Relaxed structures: Pnma SrTa2O6(101) on Fm-3m PbS(111)

1 cell of SrTa2O6(101) on 6 of PbS(111), with [010] along [1-21]; the film is strained by +2.1% and −4.5% in the plane and +0.6% along its normal. The learned potential PET-MAD placed the film on the substrate, for up to three pairs of terminations. DFT then relaxed up to 6 Å on each side of the interface, with the rest of the substrate held and the rest of the film rigid, and the same atoms of each slab alone.

The strained slab of Pnma SrTa2O6(101) alone (96 O, 16 Sr and 32 Ta atoms), relaxed in r2SCAN+rVV10:
144
Lattice="0 7.2804 0 -12.6099 0 0 0 0 33.6" pbc="T T F"
Sr -12.513 0.921 7.006
O -3.134 3.136 7.182
O -3.135 5.988 7.182
Sr -5.07 4.561 7.26
O -7.866 4.561 7.548
O -8.384 0.92 7.992
O -0.291 3.008 8.073
O -0.291 6.115 8.073
O -1.929 0.921 8.343
O -6.153 2.538 8.317
O -6.153 6.584 8.319
Ta -8.217 2.82 8.441
Ta -8.217 6.301 8.441
Ta -2.146 2.828 8.649
O -10.038 3.075 8.636
O -10.039 6.048 8.635
Ta -2.146 6.295 8.649
O -11.449 0.921 9.072
O -2.311 4.561 9.521
Ta -11.74 2.71 9.823
O -5.379 4.56 9.829
Ta -11.74 6.412 9.821
O -3.704 2.311 9.979
O -3.705 6.81 9.981
Ta -5.514 2.659 10.135
Ta -5.515 6.46 10.137
O -7.815 2.99 10.232
O -7.816 6.129 10.232
O -11.804 4.561 10.271
O -0.869 2.435 10.533
O -0.868 6.688 10.532
O -6.159 0.92 10.692
Sr -8.657 0.919 11.446
O -10.774 2.321 11.44
O -10.77 6.802 11.437
Sr -2.388 0.921 11.736
Sr -1.366 4.562 11.816
O -5.693 3.147 12.114
O -5.695 5.974 12.118
Sr -7.911 4.559 12.197
O -10.378 4.562 12.811
O -2.914 3.051 13.082
O -2.919 6.073 13.085
O -4.575 0.918 13.316
O -8.741 2.431 13.322
O -8.733 6.683 13.325
Ta -10.895 2.806 13.416
Ta -10.897 6.33 13.414
O -0.137 3.151 13.613
O -0.141 5.976 13.603
Ta -4.732 2.796 13.718
Ta -4.735 6.325 13.723
O -11.115 0.922 13.774
O -1.526 0.925 14.085
O -4.916 4.557 14.488
O -7.943 4.558 14.792
Ta -1.726 6.44 14.85
Ta -1.726 2.687 14.853
O -6.315 2.328 14.957
O -6.31 6.784 14.97
Ta -8.172 2.673 15.148
O -10.315 3.045 15.245
O -10.324 6.078 15.243
Ta -8.169 6.429 15.151
O -1.876 4.563 15.254
O -3.538 2.428 15.49
O -3.533 6.691 15.494
O -8.678 0.918 15.763
Sr -11.169 0.921 16.393
O -0.767 6.796 16.447
O -0.78 2.322 16.452
Sr -5.072 0.926 16.762
Sr -3.982 4.558 16.84
O -8.273 3.158 17.146
Sr -10.493 4.559 17.2
O -8.284 5.965 17.153
O -0.368 4.562 17.84
O -5.514 3.051 18.111
O -5.519 6.073 18.114
O -7.175 0.918 18.345
O -11.341 2.431 18.351
Ta -0.885 2.806 18.445
Ta -0.887 6.33 18.443
O -11.333 6.683 18.354
O -2.737 3.151 18.642
O -2.741 5.976 18.632
Ta -7.332 2.796 18.747
O -1.105 0.922 18.803
Ta -7.335 6.325 18.752
O -4.126 0.925 19.114
O -7.516 4.557 19.517
O -10.543 4.558 19.821
Ta -4.326 2.687 19.881
Ta -4.325 6.44 19.879
O -8.915 2.328 19.986
O -8.91 6.784 19.998
Ta -10.771 2.673 20.177
Ta -10.768 6.429 20.18
O -0.305 3.045 20.274
O -4.476 4.563 20.283
O -0.314 6.078 20.272
O -6.138 2.428 20.519
O -6.133 6.691 20.523
O -11.278 0.918 20.792
Sr -1.151 0.921 21.398
O -3.357 2.345 21.482
O -3.358 6.78 21.481
Sr -7.706 0.921 21.79
Sr -6.65 4.562 21.879
O -10.892 3.152 22.155
Sr -0.386 4.561 22.163
O -10.894 5.966 22.158
O -2.878 4.562 22.917
O -8.191 3.046 23.054
O -8.189 6.077 23.057
O -9.859 0.92 23.346
O -1.226 2.489 23.363
O -1.228 6.634 23.363
Ta -3.538 2.824 23.465
Ta -3.538 6.3 23.465
O -5.348 3.167 23.622
O -5.348 5.957 23.623
O -3.643 0.922 23.765
Ta -9.918 2.773 23.775
Ta -9.918 6.346 23.779
O -6.745 0.922 24.079
O -10.227 4.56 24.525
O -11.621 2.406 24.977
Ta -6.906 2.652 24.957
Ta -6.908 6.471 24.957
O -11.623 6.721 24.974
Ta -0.829 2.659 25.154
O -7.119 4.562 25.238
Ta -0.83 6.464 25.155
O -2.904 2.949 25.276
O -2.905 6.177 25.276
O -8.757 2.475 25.526
O -8.76 6.645 25.526
O -0.667 4.562 25.582
O -1.204 0.922 26.037
Sr -3.987 0.922 26.337
O -5.918 2.352 26.423
O -5.924 6.777 26.425
Sr -9.134 4.558 26.592
